Relaxed structures: Cu9In4 with Pd on 11 of 36 Cu sites and Bi on 8 of 16 In sites

The cell and atoms relaxed within their starting symmetry. The learned potential PET-MAD chose the sites of any additives.

The crystal (Bi8Cu25In8Pd11), relaxed in r2SCAN:
52
Lattice="9.6373 0.1621 -0.1063 0.1595 9.3838 -0.1987 -0.1069 -0.2002 9.4004" pbc="T T T"
Cu 6.236 6.3 0.046
Pd 3.31 3.183 0.11
Cu 6.329 8.974 0.236
Bi 1.288 1.413 1.084
Pd 1.776 7.857 1.111
Bi 8.516 7.894 1.342
Cu 4.863 4.778 1.424
Bi 7.94 4.247 1.535
Pd 7.811 1.394 1.583
In 5.122 1.8 1.614
Bi 1.767 5.027 1.632
In 4.467 7.55 1.693
Pd 6.604 6.309 2.931
Cu 6.277 9.179 2.936
Pd 3.17 0.383 2.955
Cu 3.37 3.23 3.009
Cu 0.205 0.321 3.264
Pd 0.149 2.966 3.461
Cu 9.396 5.801 3.511
Cu 5.781 3.805 3.634
Cu 4.015 5.629 3.642
Bi 1.833 7.619 4.07
In 7.637 1.758 4.297
Cu 4.837 1.609 4.534
Cu 4.905 7.865 4.487
Cu 1.795 4.629 4.61
Cu 7.867 4.487 4.802
In 2.107 1.871 4.971
Bi 7.987 7.67 4.999
Cu 4.013 3.841 5.414
Cu 5.775 5.625 5.462
Pd -0.011 0.389 5.876
Cu 6.095 0.218 6.031
Cu 3.47 9.172 5.977
Cu 9.549 3.195 6.078
Pd 3.234 6.375 6.134
Cu 6.282 3.072 6.172
Cu 0.124 5.595 6.206
In 4.421 1.777 7.448
In 2.132 4.242 7.358
In 5.228 7.636 7.404
In 7.66 4.888 7.534
Cu 1.708 1.486 7.624
Bi 1.38 8.04 7.644
Cu 4.85 4.721 7.658
Pd 7.92 7.604 7.846
Bi 7.92 1.228 8.032
Pd 0.076 3.28 8.825
Cu 0.29 5.879 8.788
Cu 3.356 6.191 8.937
Cu 6.04 3.188 9.068
Pd 3.522 -0.114 9.252
